Relaxed surfaces of CsY10O10 (P4/nmm)

Miller indices refer to the conventional cell with roughly a = 3.9 Å, c = 64.0 Å. A slab's termination, or an adsorbate's site, needn't be the most stable one. Unless it was free, the lattice is the bulk crystal's, which may come from another functional.

A (001) slab (2 Cs, 20 O and 20 Y atoms, net moment 0.9 μB), relaxed in r2SCAN+rVV10:
42
Lattice="3.9235 0 0 0 3.9235 0 0 0 75.6516" pbc="T T F"
Cs 2.943 2.943 8.202
Y 0.981 0.981 12.113
O 2.943 0.981 13.131
O 0.981 2.943 13.131
Y 2.943 2.943 14.218
Y 0.981 0.981 17.551
O 2.943 0.981 18.607
O 0.981 2.943 18.607
Y 2.943 2.943 19.661
Y 0.981 0.981 23.043
O 2.943 0.981 24.098
O 0.981 2.943 24.098
Y 2.943 2.943 25.153
Y 0.981 0.981 28.535
O 2.943 0.981 29.59
O 0.981 2.943 29.59
Y 2.943 2.943 30.644
Y 0.981 0.981 34.026
O 2.943 0.981 35.08
O 0.981 2.943 35.08
Y 2.943 2.943 36.135
Y 0.981 0.981 39.517
O 2.943 0.981 40.571
O 0.981 2.943 40.571
Y 2.943 2.943 41.626
Y 0.981 0.981 45.008
O 2.943 0.981 46.062
O 0.981 2.943 46.062
Y 2.943 2.943 47.117
Y 0.981 0.981 50.499
O 2.943 0.981 51.554
O 0.981 2.943 51.554
Y 2.943 2.943 52.608
Y 0.981 0.981 55.991
O 2.943 0.981 57.045
O 0.981 2.943 57.045
Y 2.943 2.943 58.1
Y 0.981 0.981 61.433
O 2.943 0.981 62.52
O 0.981 2.943 62.52
Y 2.943 2.943 63.538
Cs 0.981 0.981 67.449

A (001) slab with Cs2 beyond the crystal's formula (6 Cs, 40 O and 40 Y atoms, net moment 1.8 μB), relaxed in r2SCAN+rVV10:
86
Lattice="5.5487 0 0 0 5.5487 0 0 0 85.4182" pbc="T T F"
Cs 1.387 0 8.379
Cs 4.162 0 13.074
Cs 1.387 2.774 13.074
Y 1.387 0 16.993
Y 4.162 2.774 16.992
O 0 1.387 18.01
O 2.774 1.387 18.01
O 0 4.161 18.01
O 2.774 4.161 18.01
Y 4.162 0 19.098
Y 1.387 2.774 19.098
Y 1.387 0 22.435
Y 4.162 2.774 22.436
O 0 1.387 23.491
O 2.774 1.387 23.491
O 0 4.162 23.491
O 2.774 4.162 23.491
Y 4.162 0 24.545
Y 1.387 2.774 24.545
Y 1.387 0 27.929
Y 4.162 2.774 27.929
O 0 1.387 28.982
O 2.774 1.387 28.982
O 0 4.162 28.982
O 2.774 4.162 28.982
Y 4.162 0 30.037
Y 1.387 2.774 30.037
Y 1.387 0 33.419
Y 4.162 2.774 33.419
O 0 1.387 34.473
O 2.774 1.387 34.473
O 0 4.162 34.473
O 2.774 4.162 34.473
Y 4.162 0 35.527
Y 1.387 2.774 35.527
Y 1.387 0 38.909
Y 4.162 2.774 38.909
O 0 1.387 39.964
O 2.774 1.387 39.964
O 0 4.162 39.964
O 2.774 4.162 39.964
Y 4.162 0 41.018
Y 1.387 2.774 41.018
Y 1.387 0 44.4
Y 4.162 2.774 44.4
O 0 1.387 45.455
O 2.774 1.387 45.455
O 0 4.162 45.455
O 2.774 4.162 45.455
Y 4.162 0 46.509
Y 1.387 2.774 46.509
Y 1.387 0 49.891
Y 4.162 2.774 49.891
O 0 1.387 50.945
O 2.774 1.387 50.945
O 0 4.162 50.945
O 2.774 4.162 50.945
Y 4.162 0 52
Y 1.387 2.774 52
Y 1.387 0 55.381
Y 4.162 2.774 55.381
O 0 1.387 56.436
O 2.774 1.387 56.436
O 0 4.162 56.436
O 2.774 4.162 56.436
Y 4.162 0 57.49
Y 1.387 2.774 57.49
Y 1.387 0 60.874
Y 4.162 2.774 60.874
O 0 1.387 61.927
O 2.774 1.387 61.927
O 0 4.162 61.927
O 2.774 4.162 61.927
Y 4.162 0 62.983
Y 1.387 2.774 62.983
Y 1.387 0 66.321
Y 4.162 2.774 66.321
O 0 1.387 67.408
O 2.774 1.387 67.408
O 0 4.162 67.408
O 2.774 4.162 67.408
Y 4.162 0 68.426
Y 1.387 2.774 68.425
Cs 1.387 0 72.345
Cs 4.162 2.774 72.344
Cs 1.387 2.774 77.039

A (001) slab with Cs2 beyond the crystal's formula (4 Cs, 20 O and 20 Y atoms, net moment 2.1 μB), relaxed in r2SCAN+rVV10:
44
Lattice="3.9235 0 0 0 3.9235 0 0 0 85.4182" pbc="T T F"
Cs 0.981 0.981 8.449
Cs 2.943 2.943 13.056
Y 0.981 0.981 17.004
O 2.943 0.981 18.016
O 0.981 2.943 18.016
Y 2.943 2.943 19.107
Y 0.981 0.981 22.434
O 2.943 0.981 23.49
O 0.981 2.943 23.49
Y 2.943 2.943 24.544
Y 0.981 0.981 27.927
O 2.943 0.981 28.982
O 0.981 2.943 28.982
Y 2.943 2.943 30.036
Y 0.981 0.981 33.418
O 2.943 0.981 34.473
O 0.981 2.943 34.473
Y 2.943 2.943 35.527
Y 0.981 0.981 38.909
O 2.943 0.981 39.963
O 0.981 2.943 39.963
Y 2.943 2.943 41.018
Y 0.981 0.981 44.4
O 2.943 0.981 45.455
O 0.981 2.943 45.455
Y 2.943 2.943 46.509
Y 0.981 0.981 49.891
O 2.943 0.981 50.945
O 0.981 2.943 50.945
Y 2.943 2.943 52
Y 0.981 0.981 55.382
O 2.943 0.981 56.437
O 0.981 2.943 56.437
Y 2.943 2.943 57.491
Y 0.981 0.981 60.874
O 2.943 0.981 61.928
O 0.981 2.943 61.928
Y 2.943 2.943 62.984
Y 0.981 0.981 66.311
O 2.943 0.981 67.402
O 0.981 2.943 67.402
Y 2.943 2.943 68.414
Cs 0.981 0.981 72.362
Cs 2.943 2.943 76.969
